Relaxed crystal structures

Th2Fe7 (R-3m), relaxed in r2SCAN:
{"group": "R-3m", "cell": {"a": 5.168, "c": 37.305}, "sites": [["Th", "6c", 0, 0, 0.3515], ["Th", "6c", 0, 0, 0.4494], ["Fe", "3a", 0, 0, 0], ["Fe", "6c", 0, 0, 0.1122], ["Fe", "6c", 0, 0, 0.2218], ["Fe", "9d", 0.5, 0, 0.5], ["Fe", "18h", 0.1685, 0.8315, 0.7244]]}

ThFe3 (R-3m), relaxed in r2SCAN:
{"group": "R-3m", "cell": {"a": 5.193, "c": 25.254}, "sites": [["Th", "3a", 0, 0, 0], ["Th", "6c", 0, 0, 0.1414], ["Fe", "3b", 0, 0, 0.5], ["Fe", "6c", 0, 0, 0.3322], ["Fe", "18h", 0.1641, 0.8359, 0.4142]]}

HfFe2 (Fd-3m), relaxed in r2SCAN:
{"group": "Fd-3m", "origin": 2, "cell": {"a": 7.016}, "sites": [["Hf", "8a", 0.125, 0.125, 0.125], ["Fe", "16d", 0.5, 0.5, 0.5]]}

Y2Fe17 (R-3m), relaxed in r2SCAN:
{"group": "R-3m", "cell": {"a": 8.555, "c": 12.349}, "sites": [["Y", "6c", 0, 0, 0.3395], ["Fe", "6c", 0, 0, 0.0964], ["Fe", "9d", 0.5, 0, 0.5], ["Fe", "18f", 0.2926, 0, 0], ["Fe", "18h", 0.1663, 0.8337, 0.1781]]}

TaFe2 (P63/mmc), relaxed in r2SCAN:
{"group": "P6_3/mmc", "cell": {"a": 4.858, "c": 7.898}, "sites": [["Ta", "4f", "1/3", "2/3", 0.0577], ["Fe", "2a", 0, 0, 0], ["Fe", "6h", 0.8307, 0.6614, 0.25]]}
